Relaxed structures from a DFT study of the etch step HF(g) → F (on 3 Rh) + H (on 3 Rh) (HF breaking its H-F bond) on bare Rh(111)

They can include metastable forms and reference structures, such as a clean host or a free molecule. Learned potentials proposed many of the starting structures, and made any amorphous part.

A slab (FHRh64, net moment 0.5 μB), relaxed in r2SCAN+rVV10 with the first 32 atoms held:
66
Lattice="10.7142 0 0 -5.3571 9.2788 0 0 0 22.5" pbc="T T F"
Rh 0 1.546 6
Rh 2.679 1.546 6
Rh 5.357 1.546 6
Rh 8.036 1.546 6
Rh -1.339 3.866 6
Rh 1.339 3.866 6
Rh 4.018 3.866 6
Rh 6.696 3.866 6
Rh -2.679 6.186 6
Rh 0 6.186 6
Rh 2.679 6.186 6
Rh 5.357 6.186 6
Rh -4.018 8.506 6
Rh -1.339 8.506 6
Rh 1.339 8.506 6
Rh 4.018 8.506 6
Rh 1.339 0.773 8.187
Rh 4.018 0.773 8.187
Rh 6.696 0.773 8.187
Rh 9.375 0.773 8.187
Rh 0 3.093 8.187
Rh 2.679 3.093 8.187
Rh 5.357 3.093 8.187
Rh 8.036 3.093 8.187
Rh -1.339 5.413 8.187
Rh 1.339 5.413 8.187
Rh 4.018 5.413 8.187
Rh 6.696 5.413 8.187
Rh -2.679 7.732 8.187
Rh 0 7.732 8.187
Rh 2.679 7.732 8.187
Rh 5.357 7.732 8.187
Rh 0 0 10.342
Rh 2.677 0 10.337
Rh 5.358 -0.001 10.339
Rh 8.035 -0.001 10.34
Rh -1.34 2.321 10.341
Rh 1.339 2.32 10.34
Rh 4.018 2.319 10.341
Rh 6.696 2.32 10.341
Rh -2.678 4.639 10.339
Rh 0 4.641 10.346
Rh 2.679 4.64 10.341
Rh 5.357 4.639 10.341
Rh -4.019 6.96 10.337
Rh -1.339 6.958 10.345
Rh 1.336 6.957 10.347
Rh 4.017 6.96 10.34
Rh 0.001 1.546 12.5
Rh 2.68 1.544 12.5
Rh 5.356 1.546 12.501
Rh 8.036 1.545 12.5
Rh -1.343 3.861 12.498
Rh 1.343 3.861 12.498
Rh 4.02 3.866 12.5
Rh 6.697 3.866 12.501
Rh -2.686 6.186 12.497
Rh 0.008 6.182 12.52
Rh 2.687 6.186 12.498
Rh 5.361 6.187 12.5
Rh -4.017 8.505 12.501
Rh -1.343 8.512 12.498
Rh 1.34 8.511 12.498
Rh 4.019 8.506 12.5
H -1.122 6.825 14.745
F -0.367 6.387 15.09
